Relaxed surfaces of GeSiB38As38 (P3)

Miller indices refer to the conventional cell with roughly a = 12.2 Å, c = 8.3 Å. A slab's termination, or an adsorbate's site, needn't be the most stable one. Unless it was free, the lattice is the bulk crystal's, which may come from another functional.

A (10-11) slab (76 As, 76 B, 2 Ge and 2 Si atoms), relaxed in r2SCAN with the first 57 atoms held:
156
Lattice="12.2457 0 0 6.1229 13.482 0 0 0 26.8688" pbc="T T F"
As 8.456 7.259 11.101
B 11.283 12.886 11.14
As 7.537 2.573 11.279
B 10.331 8.105 11.305
As 12.763 11.457 11.277
B 9.42 3.43 11.494
B 14.633 12.243 11.647
As 11.77 6.63 11.658
As 10.837 1.94 11.797
B 13.683 7.455 11.815
B 12.723 2.791 12.005
As 16.014 10.72 11.961
As 2.843 5.968 12.114
B 5.636 11.577 12.175
As 1.884 1.292 12.306
B 4.715 6.852 12.332
B 3.77 2.144 12.504
As 7.031 10.072 12.46
As 6.123 5.352 12.625
B 8.896 10.932 12.676
As 5.179 0.651 12.812
B 8.005 6.206 12.84
As 10.169 9.331 12.945
B 7.066 1.505 12.988
As 9.423 4.714 13.134
As 8.475 0.014 13.313
Ge 12.246 10.341 13.255
B 11.304 5.573 13.371
B 10.359 0.87 13.513
As 13.806 8.627 13.498
As 12.719 4.074 13.644
B 15.593 9.639 13.69
As 17.893 12.855 13.812
B 2.358 4.925 13.851
B 1.41 0.22 14.023
As 4.736 8.137 13.972
As 3.767 3.429 14.143
B 6.603 8.99 14.186
B 5.649 4.287 14.345
As 8.951 12.212 14.321
As 7.993 7.478 14.489
B 10.828 13.086 14.549
As 7.07 2.789 14.61
B 9.862 8.327 14.72
B 8.952 3.65 14.852
As 11.312 6.858 14.992
Si 12.246 11.745 15.044
B 14.133 12.446 15.052
As 10.364 2.154 15.151
B 13.208 7.679 15.23
As 15.538 10.933 15.324
B 12.246 3.008 15.364
As 14.611 6.19 15.508
B 17.424 11.776 15.526
As 1.409 1.509 15.657
B 4.239 7.078 15.687
As 6.589 10.275 15.816
As 13.426 4.191 7.058
As 5.468 7.549 7.208
As 6.345 12.781 7.184
As 4.62 2.977 7.26
As 9.766 11.762 7.448
B 3.113 4.362 7.571
As 8.89 6.947 7.588
As 7.952 2.266 7.728
B 7.301 8.301 7.843
B 15.91 8.488 7.793
B 8.237 13.117 7.755
As 13.072 11.086 7.878
B 6.421 3.622 7.998
Si 12.59 6.467 8.201
B 10.812 7.558 8.193
B 11.551 12.433 8.165
As 11.398 1.654 8.412
B 9.743 2.934 8.425
B 14.508 7.517 8.398
B 13.165 2.735 8.637
As 16.318 10.419 8.568
B 14.804 11.773 8.642
B 5.998 11.396 8.76
As 2.341 1.23 8.938
As 3.381 5.843 8.871
B 4.238 1.993 9.125
B 5.254 6.585 9.063
As 7.465 9.897 9.055
As 6.633 5.123 9.303
B 9.385 10.678 9.258
As 5.621 0.508 9.408
B 8.497 5.959 9.447
As 10.833 9.156 9.542
B 7.524 1.311 9.622
As 9.971 4.517 9.725
B 12.713 10.053 9.755
As 15.079 13.328 9.901
B 11.868 5.447 9.955
As 14.145 8.583 10.138
B 10.85 0.664 10.164
As 13.189 3.898 10.33
B 16.004 9.419 10.405
B 2.837 4.694 10.524
As 6.084 12.624 10.461
B 1.859 0.013 10.644
As 5.193 7.92 10.642
As 4.248 3.219 10.791
B 7.046 8.791 10.829
As 9.409 11.972 10.919
B 6.131 4.053 11.02
B 3.297 2.355 15.874
As 5.65 5.538 16.034
B 8.457 11.113 15.976
As 4.711 0.89 16.146
B 7.539 6.427 16.206
B 6.633 1.764 16.335
As 9.901 9.671 16.328
As 8.97 4.943 16.461
As 8.042 0.298 16.625
B 11.78 10.488 16.569
B 10.836 5.809 16.702
B 9.894 1.137 16.873
As 13.18 9 16.878
As 12.269 4.301 17.032
B 15.055 9.926 17.118
As 17.373 13.101 17.14
B 0.874 0.439 17.323
B 14.176 5.069 17.269
As 4.224 8.41 17.341
B 6.095 9.239 17.54
As 3.355 3.536 17.606
As 8.336 12.428 17.56
B 5.247 4.404 17.793
As 7.561 7.83 17.83
B 10.262 13.213 17.777
As 6.734 2.951 18.048
B 9.43 8.722 18.077
As 11.928 11.832 18.118
B 8.615 3.9 18.179
B 12.735 7.551 18.283
B 11.818 2.871 18.383
As 10.701 7.065 18.405
B 13.63 12.905 18.368
B 16.818 11.734 18.508
As 9.902 2.312 18.643
B 3.83 6.97 18.681
B 2.846 1.985 18.924
As 14.917 11.252 18.876
As 14.158 6.3 19.034
B 7.736 11.116 18.965
B 7.168 6.36 19.13
As 0.889 1.517 19.178
As 5.899 10.424 19.316
B 10.398 11.993 19.313
As 5.239 5.716 19.486
As 4.335 0.67 19.64
As 8.788 5.362 19.727
Ge 6.992 1.034 19.841
As 9.349 10.242 19.752

A (10-11) slab (76 As, 76 B, 2 Ge and 2 Si atoms), relaxed in r2SCAN with the first 57 atoms held:
156
Lattice="12.2457 0 0 6.1229 13.482 0 0 0 26.8506" pbc="T T F"
B 1.885 0 11.044
As 4.242 3.208 11.145
B 7.059 8.78 11.19
As 9.411 11.992 11.327
B 6.123 4.067 11.352
As 8.456 7.259 11.466
B 11.283 12.886 11.504
As 7.537 2.573 11.644
As 12.763 11.457 11.641
B 10.331 8.105 11.669
B 9.42 3.43 11.858
As 11.77 6.63 12.023
B 14.633 12.243 12.012
As 10.837 1.94 12.162
B 13.683 7.455 12.18
As 16.014 10.72 12.325
B 12.723 2.791 12.369
As 2.843 5.968 12.478
B 5.636 11.577 12.539
As 1.884 1.292 12.67
B 4.715 6.852 12.697
As 7.031 10.072 12.825
B 3.77 2.144 12.868
As 6.123 5.352 12.989
B 8.896 10.932 13.04
As 5.179 0.651 13.176
B 8.005 6.206 13.204
As 10.169 9.331 13.31
B 7.066 1.505 13.352
As 9.423 4.714 13.498
Ge 12.246 10.341 13.62
As 8.475 0.014 13.678
B 11.304 5.573 13.735
B 10.359 0.87 13.877
As 13.806 8.627 13.862
As 12.719 4.074 14.009
B 15.593 9.639 14.054
B 2.358 4.925 14.216
As 17.893 12.855 14.176
As 4.736 8.137 14.336
B 1.41 0.22 14.387
As 3.767 3.429 14.507
B 6.603 8.99 14.55
B 5.649 4.287 14.71
As 8.951 12.212 14.685
As 7.993 7.478 14.854
B 10.828 13.086 14.913
As 7.07 2.789 14.974
B 9.862 8.327 15.084
B 8.952 3.65 15.216
As 11.312 6.858 15.357
Si 12.246 11.745 15.408
B 14.133 12.446 15.416
As 10.364 2.154 15.516
B 13.208 7.679 15.594
B 12.246 3.008 15.728
As 15.538 10.933 15.688
As 15.388 13.437 7.038
As 13.685 3.336 7.134
As 14.397 8.696 7.175
Ge 11.496 4.592 7.275
As 6.549 12.372 7.316
As 5.553 7.682 7.471
B 11.155 0.253 7.624
As 4.696 2.88 7.588
B 3.131 4.22 7.848
B 16.268 9.04 7.76
As 9.836 11.665 7.783
As 8.854 7.02 7.984
B 8.336 13.043 8.053
As 8.243 2.341 8.215
B 7.322 8.345 8.224
B 6.508 3.539 8.264
As 13.276 11.041 8.383
B 11.633 12.334 8.442
B 10.112 3.323 8.516
Si 12.137 6.473 8.667
B 10.607 7.722 8.71
B 15.055 12.104 8.672
B 14.01 7.325 8.782
As 11.385 1.777 8.895
B 13.263 2.563 9.046
As 16.484 10.612 8.981
As 3.237 5.826 9.073
B 6.125 11.392 9.18
As 2.391 1.083 9.336
B 5.147 6.614 9.284
B 4.27 1.925 9.475
As 7.514 9.898 9.469
As 6.596 5.111 9.588
As 5.699 0.45 9.73
B 9.396 10.728 9.685
B 8.462 5.974 9.825
B 7.601 1.327 9.991
As 10.801 9.259 9.971
B 12.721 10.059 10.143
As 9.905 4.52 10.169
As 15.106 13.32 10.336
B 11.772 5.377 10.381
As 14.109 8.555 10.479
B 10.858 0.65 10.56
As 13.191 3.874 10.651
B 15.994 9.43 10.685
B 2.823 4.712 10.84
As 6.131 12.642 10.829
As 5.174 7.907 10.95
As 14.6 6.195 15.869
B 17.429 11.775 15.915
As 1.405 1.509 16.016
B 4.242 7.05 16.028
B 3.274 2.362 16.193
As 6.627 10.253 16.223
As 5.627 5.55 16.318
B 8.506 11.133 16.403
As 4.702 0.896 16.482
B 7.513 6.384 16.486
B 6.576 1.728 16.688
As 9.945 9.667 16.721
As 8.884 4.91 16.842
B 11.817 10.538 16.969
As 8.045 0.306 17.063
B 10.784 5.784 17.087
As 13.229 9.03 17.215
B 9.889 1.225 17.34
As 12.21 4.321 17.365
B 15.123 9.827 17.408
B 14.083 5.152 17.572
As 17.43 13.151 17.571
As 4.302 8.328 17.692
B 0.953 0.483 17.768
As 3.224 3.69 17.786
B 6.203 9.093 17.934
B 5.086 4.452 17.978
As 8.575 12.519 18.025
B 9.54 8.277 18.124
As 7.647 7.549 18.235
B 10.501 13.348 18.248
As 6.391 2.933 18.339
B 13.684 12.359 18.401
B 12.827 7.594 18.561
B 8.161 4.187 18.676
As 11.79 11.757 18.743
B 11.718 2.972 18.778
As 10.897 6.981 18.887
B 16.945 11.7 18.862
B 3.914 6.896 19.046
As 9.762 2.535 19.149
B 2.862 2.297 19.165
B 7.295 5.678 19.163
B 7.81 11.135 19.167
As 15.061 11.053 19.17
As 14.202 6.317 19.373
As 0.923 1.662 19.537
As 4.555 1.378 19.747
As 6.096 10.376 19.66
As 5.299 5.555 19.766

A (01-11) slab (76 As, 76 B, 2 Ge and 2 Si atoms), relaxed in r2SCAN with the first 59 atoms held:
156
Lattice="12.2457 0 0 -6.1229 13.482 0 0 0 26.6249" pbc="T T F"
B -1.438 4.487 10.936
B 4.713 0.008 10.981
B 4.719 8.992 10.975
As 7.067 3.209 11.107
As 0.934 7.715 11.111
As -5.179 12.211 11.111
B 1.915 3.837 11.446
B 8.007 8.338 11.489
B 1.887 12.84 11.491
As 10.334 2.575 11.633
As 4.253 7.079 11.593
As -1.884 11.567 11.614
B 5.187 3.211 11.987
B -0.962 7.75 11.965
B 5.18 12.18 11.983
As 1.436 1.926 12.142
As 7.51 6.42 12.11
As 1.408 10.92 12.122
B 8.465 2.578 12.513
As -1.56 5.843 12.474
B 2.384 7.101 12.472
B -3.77 11.557 12.488
As 4.714 1.289 12.621
As 4.709 10.266 12.614
B -0.477 1.879 12.983
As 2.077 5.139 13.027
B 5.643 6.425 12.99
B -0.477 10.92 12.998
As 8.005 0.645 13.127
As -4.242 9.631 13.113
B 2.838 1.295 13.52
B 8.899 5.789 13.502
B 2.826 10.271 13.498
As 5.215 4.492 13.631
As -0.942 8.997 13.636
As 5.176 13.45 13.615
B 6.123 0.649 14.007
B 6.123 9.628 13.996
As 8.478 3.853 14.142
Ge 0 5.201 14.081
As 2.349 8.355 14.138
As -3.767 12.845 14.126
B 9.416 -0.001 14.509
B 3.349 4.498 14.518
B -2.837 8.987 14.489
As 5.656 7.704 14.626
As -0.473 12.207 14.634
As -0.517 3.013 14.696
B 6.61 3.858 15.025
B 0.47 8.377 15.037
B -5.649 12.837 15.008
As 2.834 2.582 15.14
As 8.954 7.069 15.147
As 2.823 11.559 15.135
B 9.858 3.187 15.547
B 3.78 7.702 15.497
B -2.358 12.206 15.51
As 6.123 1.934 15.644
As 6.123 10.913 15.633
Ge 11.686 0.181 6.925
As -0.863 4.198 7.082
As 5.249 8.839 7.09
As -0.874 13.283 7.066
B 9.638 0.299 7.465
As 2.396 3.163 7.519
As 8.523 7.657 7.497
As 2.404 12.109 7.466
B 3.534 4.768 7.558
B -2.598 9.28 7.57
B 5.17 4.392 7.782
B -0.95 8.909 7.804
As -0.528 6.902 8.049
As 5.554 11.301 8.041
As 5.598 2.377 8.065
B 9.813 3.772 8.203
B 3.705 8.324 8.236
B -2.416 12.817 8.223
B 0.48 3.265 8.414
B 6.612 7.803 8.394
B 0.511 12.309 8.403
As 9.008 1.928 8.541
As 2.892 6.462 8.524
As -3.259 10.967 8.52
B 3.753 2.529 9.001
As 6.094 5.79 9.028
B -2.381 7.04 9.001
As -0.033 10.301 9.042
B 3.742 11.52 8.998
Si -0.035 1.341 9.087
B 7.096 1.941 9.439
B 0.964 6.454 9.431
B 7.059 10.925 9.432
As 9.36 5.139 9.595
As 3.24 0.658 9.657
As 3.236 9.661 9.651
B 10.417 1.308 10.017
B 4.249 5.782 10.007
B -1.892 10.298 9.999
As 6.614 0.012 10.108
As 0.492 4.513 10.083
As 6.625 8.992 10.097
B 1.35 0.662 10.456
B 7.494 5.124 10.454
B 1.363 9.629 10.474
As 3.789 3.83 10.605
As -2.372 8.361 10.609
As 3.781 12.841 10.602
Si 0.004 6.61 15.891
B 0.952 2.49 16.041
B 7.052 7.02 15.988
B 0.942 11.578 15.991
As -2.791 10.312 16.123
As 9.45 1.253 16.179
As 3.335 5.79 16.211
B 4.2 1.912 16.512
B 4.215 10.89 16.463
B -1.893 6.429 16.58
As 0.464 9.683 16.629
As 0.485 0.551 16.666
As 6.577 5.104 16.665
B -4.645 10.287 16.948
B 7.594 1.321 16.976
B 1.433 5.837 17.056
As 3.757 9.002 17.153
As -2.401 13.471 17.185
As 9.811 4.481 17.269
As 7.073 8.422 17.524
B 10.875 0.547 17.578
B -1.356 9.904 17.584
As 0.955 12.948 17.551
As 0.958 3.93 17.664
B 4.771 5.24 17.659
B 7.848 4.406 18.13
B 1.836 9.13 18.057
B -4.336 13.34 18.093
B -0.92 3.49 18.226
As -1.988 7.874 18.229
As 4.24 12.027 18.227
As 4.232 3.096 18.297
B 5.313 8.772 18.517
B -0.817 13.284 18.526
B 2.256 2.8 18.705
B 8.338 7.445 18.739
B 2.261 11.908 18.662
As 7.506 2.369 18.774
As -4.705 11.309 18.758
B 5.597 1.565 18.886
As 1.583 7.072 18.858
B -0.29 7.251 18.94
B 5.626 10.528 18.868
As 11.199 1.802 19.266
As -1.074 11.166 19.328
As 5.089 6.603 19.353
As 1.449 1.276 19.667
As 7.535 5.903 19.69
As 1.406 10.46 19.682

A (0001) slab (76 As, 76 B, 2 Ge and 2 Si atoms), relaxed in r2SCAN with the first 52 atoms held:
156
Lattice="12.2457 0 0 -6.1229 10.6051 0 0 0 28.5749" pbc="T T F"
As 0.517 2.1 12.433
As -4.562 9.107 12.433
As 4.046 10.003 12.433
As 7.031 0.28 12.509
As 3.768 1.098 12.516
As 9.411 2.714 12.516
As 6.123 3.535 12.513
As 2.85 4.376 12.509
As -0.484 5.19 12.504
As 8.488 5.949 12.509
As 5.189 6.793 12.516
As 1.87 7.591 12.504
As -1.387 8.429 12.504
B 8.896 0.823 13.21
B 5.636 1.639 13.214
B 2.387 2.489 13.21
B -0.963 3.309 13.209
B 8.008 4.061 13.214
B 4.724 4.904 13.214
B 1.404 5.705 13.199
B -1.884 6.537 13.199
B 7.085 7.293 13.21
B 3.739 8.117 13.209
B 0.48 8.968 13.199
B -2.776 9.785 13.209
Ge 0 0 13.3
As 8.951 0.814 15.295
As 5.647 1.634 15.291
As 2.353 2.447 15.295
As -0.943 3.257 15.293
As 8.007 4.074 15.291
As 4.714 4.897 15.291
As 1.414 5.715 15.274
As -1.881 6.523 15.274
As 7.065 7.344 15.295
As 3.774 8.16 15.293
As 0.466 8.972 15.274
As -2.831 9.794 15.293
Si 0 0 15.574
B 1.887 0.547 16.013
B 10.828 1.361 16.013
B 7.533 2.171 15.98
B 4.236 2.996 15.98
B 0.943 3.82 15.959
B -2.353 4.622 15.973
B 6.6 5.438 15.98
B 3.297 6.257 15.973
B 0 7.07 15.968
B -3.286 7.878 15.959
B 5.653 8.697 16.013
B 2.343 9.512 15.959
B -0.944 10.332 15.973
As 8.959 0.812 6.969
As 2.347 2.44 6.969
As -0.935 3.249 6.987
As 7.063 7.353 6.969
As 3.777 8.17 6.987
As -2.841 9.791 6.987
As 5.651 1.632 7.073
As 8.007 4.078 7.073
As 4.711 4.895 7.073
As 1.418 5.715 7.068
As -1.883 6.52 7.068
As 0.465 8.976 7.068
Si 0 0 7.406
B 7.547 2.166 7.633
B 4.225 2.986 7.633
B 0.943 3.801 7.609
B -2.347 4.611 7.634
B 6.596 5.453 7.633
B 3.303 6.267 7.634
B -3.303 7.888 7.609
B 2.36 9.522 7.609
B -0.956 10.333 7.634
B 1.898 0.551 7.651
B 10.819 1.368 7.651
B 0 7.07 7.657
B 5.651 8.686 7.651
As 7.533 2.172 9.743
As 4.238 2.996 9.743
As 0.95 3.829 9.708
As -2.351 4.615 9.742
As 6.598 5.437 9.743
As 3.301 6.261 9.742
As -3.282 7.868 9.708
As 2.332 9.513 9.708
As -0.95 10.333 9.742
As 1.887 0.547 9.758
As 10.828 1.36 9.758
As 0 7.07 9.757
As 5.654 8.698 9.758
B 7.056 0.272 10.422
B 3.771 1.094 10.432
B 0.476 1.933 10.396
B 9.413 2.719 10.432
B 6.123 3.535 10.427
B 2.83 4.358 10.422
B -0.471 5.166 10.424
B 8.482 5.975 10.422
B 5.184 6.792 10.432
B 1.884 7.614 10.424
B -1.413 8.43 10.424
B -4.687 9.226 10.396
B 4.211 10.051 10.396
As 0 7.07 18.049
As 1.9 0.55 18.087
As 10.819 1.37 18.087
As 7.534 2.172 18.063
As 4.237 2.994 18.063
As 0.94 3.801 18.058
As -2.354 4.62 18.057
As 6.598 5.439 18.063
As 3.299 6.257 18.057
As -3.301 7.891 18.058
As 5.649 8.684 18.087
As 2.361 9.518 18.058
As -0.945 10.334 18.057
B 7.062 0.266 18.717
B 3.774 1.092 18.743
B 0.468 1.897 18.749
B 9.413 2.723 18.743
B 6.123 3.535 18.716
B 2.822 4.357 18.717
B -0.469 5.168 18.713
B 8.485 5.983 18.717
B 5.181 6.791 18.743
B 1.882 7.615 18.713
B -1.413 8.428 18.713
B -4.714 9.251 18.749
B 4.246 10.062 18.749
As 7.035 0.275 20.88
As 3.752 1.095 20.911
As 0.483 1.968 20.878
As 9.422 2.702 20.911
As 6.123 3.535 20.881
As 2.843 4.375 20.88
As -0.483 5.185 20.876
As 8.49 5.955 20.88
As 5.195 6.808 20.911
As 1.875 7.594 20.876
As -1.391 8.432 20.876
As -4.66 9.203 20.878
As 4.177 10.039 20.878
B 8.915 0.804 21.221
B 5.633 1.637 21.235
B 2.362 2.482 21.221
B -0.947 3.289 21.221
B 8.012 4.06 21.235
B 4.724 4.909 21.235
B 1.403 5.702 21.235
B -1.886 6.539 21.235
B 7.092 7.319 21.221
B 3.748 8.14 21.221
B 0.483 8.969 21.235
B -2.801 9.781 21.221
Ge 0 0 22.331

A (11-20) slab (76 As, 76 B, 2 Ge and 2 Si atoms), relaxed in r2SCAN with the first 78 atoms held:
156
Lattice="8.3244 0 0 0 21.2103 0 0 0 28.0299" pbc="T T F"
B 5.548 4.628 11.192
As 7.632 4.656 11.199
B 2.758 11.698 11.177
As 4.826 11.699 11.167
B 0.008 18.721 11.222
As 2.093 18.764 11.187
B 0.008 9.782 11.608
B 2.758 2.727 11.671
As 4.826 2.735 11.677
As 2.093 9.791 11.662
As 7.632 16.834 11.684
B 5.548 16.854 11.663
As 2.091 0.811 12.126
B 5.57 7.879 12.119
As 7.639 7.891 12.123
B 2.771 14.953 12.131
As 4.854 14.956 12.134
B 0.007 0.82 12.181
B 2.771 5.984 12.604
As 4.854 5.985 12.601
B 0.007 13.094 12.573
As 2.091 13.051 12.608
B 5.57 20.115 12.614
As 7.639 20.113 12.602
As 7.556 11.208 12.88
B 5.509 11.16 13.042
As 2.073 4.082 13.076
B 8.321 4.068 13.073
B 2.778 18.214 13.07
As 4.86 18.216 13.075
B 5.543 2.175 13.549
B 2.812 9.244 13.54
As 4.876 9.226 13.521
As 2.089 16.313 13.549
As 7.626 2.176 13.57
B 0.012 16.306 13.559
B 2.771 0.273 14.013
As 4.854 0.269 14.013
B 0.007 7.297 13.994
As 2.091 7.348 14.014
B 5.57 14.427 14.015
As 7.639 14.417 14.024
B 5.543 5.435 14.483
As 7.626 5.415 14.473
B 2.812 12.513 14.487
As 4.876 12.538 14.481
B 0.012 19.571 14.47
As 2.089 19.576 14.482
B 2.766 3.535 14.957
As 4.846 3.535 14.957
Ge 0.099 10.605 14.957
Si 2.373 10.605 14.957
B 5.554 17.675 14.957
As 7.636 17.675 14.957
As 2.073 1.633 15.423
B 8.321 1.637 15.437
B 5.509 8.67 15.434
B 2.778 15.772 15.434
As 4.86 15.775 15.43
As 7.556 8.505 15.474
B 2.758 6.785 15.9
As 4.826 6.776 15.904
B 0.008 13.917 15.919
As 2.093 13.866 15.899
B 5.548 20.938 15.893
As 7.632 20.931 15.865
As 2.073 4.89 16.371
B 8.321 4.9 16.361
B 5.509 11.986 16.395
B 2.778 19.04 16.367
As 4.86 19.035 16.366
As 7.556 12.103 16.517
B 5.543 2.996 16.839
As 7.626 3.014 16.827
B 2.812 10.058 16.844
B 0.012 17.149 16.842
As 2.089 17.137 16.841
As 4.876 10.051 16.869
As 7.834 12.703 7.348
As 4.948 10.846 7.746
B 5.812 12.729 7.813
B 0.661 14.341 7.854
As 2.164 8.895 8.22
B 2.973 10.781 8.298
As 7.911 16.032 8.273
B 5.888 15.964 8.632
As 7.698 6.959 8.707
B 2.224 14.176 8.712
As 4.786 14.239 8.653
B 0.191 8.829 8.76
B 0.678 17.667 8.82
As 4.921 5.079 9.19
As 7.907 19.337 9.242
B 5.735 6.95 9.265
As 2.035 12.229 9.315
B 8.308 12.164 9.326
B 2.178 17.414 9.643
As 4.854 17.416 9.605
B 5.929 19.115 9.595
As 2.156 3.188 9.661
B 2.965 5.057 9.748
As 7.597 10.305 9.733
B 5.536 10.334 9.753
As 7.729 1.333 10.158
B 0.21 3.189 10.227
B 2.774 8.441 10.235
As 4.837 8.455 10.228
B 8.286 15.443 10.337
As 2.016 15.478 10.287
B 5.788 1.304 10.642
As 4.945 20.654 10.618
B 0.01 6.535 10.717
As 2.072 6.561 10.711
B 5.501 13.602 10.695
As 7.58 13.565 10.698
B 2.942 20.566 10.997
B 2.788 1.08 17.265
As 4.86 1.086 17.305
As 2.074 8.183 17.299
B 0.005 8.101 17.361
B 5.526 15.186 17.437
As 7.753 15.25 17.39
B 0.001 20.372 17.732
As 2.07 20.418 17.734
B 5.545 6.244 17.794
As 7.616 6.231 17.808
B 2.682 13.361 17.788
As 4.796 13.302 17.898
B 0.173 11.087 17.973
As 4.84 4.364 18.249
B 2.771 4.357 18.256
As 2.11 11.403 18.347
B 5.519 18.455 18.35
As 7.747 18.469 18.301
B 5.755 9.16 18.422
B 8.318 2.424 18.698
As 2.076 2.458 18.666
B 2.593 16.57 18.731
As 4.735 16.573 18.769
B 2.935 7.28 18.865
As 7.704 9.441 18.891
As 1.634 14.712 19.036
As 7.593 0.519 19.136
B 5.472 0.458 19.18
B 0.181 5.342 19.37
As 4.901 7.557 19.357
B 2.695 19.743 19.6
B 5.718 3.47 19.815
As 2.137 5.663 19.834
As 4.839 19.779 19.806
As 1.61 17.966 19.983
B 2.983 1.627 20.267
As 7.688 3.715 20.29
Si 1.928 0.035 20.699
As 4.92 1.87 20.764
Ge 8.014 0.098 21.603
